Relaxed structures: In0.5Al0.3125Ga0.1875As/AlAs0.5Sb0.5 on InP(001)

Each layer is strained to the substrate's lattice, and an alloy is one quasirandom cell.

A superlattice of the two layers (Al33As38Ga5In10Sb10), relaxed in r2SCAN:
96
Lattice="8.3226 0 0 0 8.3226 0 0 0 35.3478" pbc="T T T"
Al 0.016 4.171 0.61
Al 4.162 0.067 0.721
Al 4.144 4.088 0.673
In 8.32 8.313 0.683
As 6.253 4.223 1.99
As 2.067 4.135 2.062
As 2.178 0.022 2.192
As 6.141 8.254 2.157
Al 2.095 2.113 3.55
Ga 2.112 6.205 3.497
Ga 6.204 6.193 3.503
In 6.226 2.126 3.599
As 0 6.231 4.831
As 4.154 6.128 4.943
As 0.123 2.08 4.995
As 4.033 2.191 5.072
In 0.04 4.208 6.512
Al 4.125 4.197 6.497
In 0.043 8.267 6.507
In 4.124 8.282 6.496
As 6.13 4.169 7.919
As 6.242 0.001 8.038
As 2.199 4.272 8.037
As 2.088 8.212 8.158
In 2.12 2.119 9.576
In 6.199 2.124 9.576
Ga 2.123 6.2 9.575
In 6.204 6.207 9.575
As 0.111 6.119 10.998
As 0.001 2.203 11.118
As 4.052 6.232 11.124
As 4.157 2.084 11.248
Al 0.041 4.201 12.547
In 0.054 8.285 12.502
Al 4.115 8.281 12.543
Al 4.128 4.198 12.56
As 6.246 4.285 13.871
As 6.155 8.201 13.903
As 2.085 4.165 14.003
As 2.176 8.32 14.074
In 6.212 2.077 15.334
Al 2.105 2.097 15.423
Ga 2.095 6.226 15.439
Ga 6.231 6.248 15.389
As 0.068 2.065 16.821
As 4.184 6.241 16.835
As 8.304 6.255 16.8
As 4.089 2.083 16.9
Al 0.006 0.011 18.214
Al 8.252 4.149 18.151
Al 4.244 4.176 18.218
Al 4.155 8.311 18.256
As 2.06 0.005 19.642
As 6.26 0.012 19.61
As 6.271 4.143 19.634
Sb 2.061 4.171 19.707
Al 6.323 6.25 20.988
Al 6.254 2.065 21.051
Al 1.976 6.378 21.142
Al 2.074 1.96 21.171
As 4.202 2.027 22.502
As 8.286 2.043 22.509
As 8.263 6.288 22.53
Sb 4.197 6.273 22.575
Al 8.307 4.158 23.853
Al 8.215 0.014 23.968
Al 4.166 4.016 23.971
Al 4.283 0.126 24.089
Sb 2.048 0.041 25.53
As 6.291 0.056 25.522
Sb 2.036 4.113 25.527
Sb 6.276 4.129 25.539
Al 6.25 6.378 26.965
Al 6.355 1.967 27.089
Al 2.081 6.241 27.089
Al 1.944 2.072 27.212
Sb 4.193 2.036 28.633
Sb 4.209 6.297 28.645
As 8.266 2.03 28.658
Sb 8.281 6.275 28.651
Al 8.195 4.038 30.092
Al 8.309 0.108 30.223
Al 4.309 4.157 30.177
Al 4.164 0.016 30.335
Sb 2.067 4.123 31.579
As 6.278 0.037 31.686
As 2.037 0.059 31.667
As 6.276 4.118 31.658
Al 6.345 6.232 33.003
Al 1.963 6.327 33.033
Al 6.238 2.084 33.132
Al 2.092 2.02 33.192
As 8.312 2.154 34.516
As 8.317 6.169 34.484
Sb 4.153 6.258 34.505
As 4.179 2.058 34.585
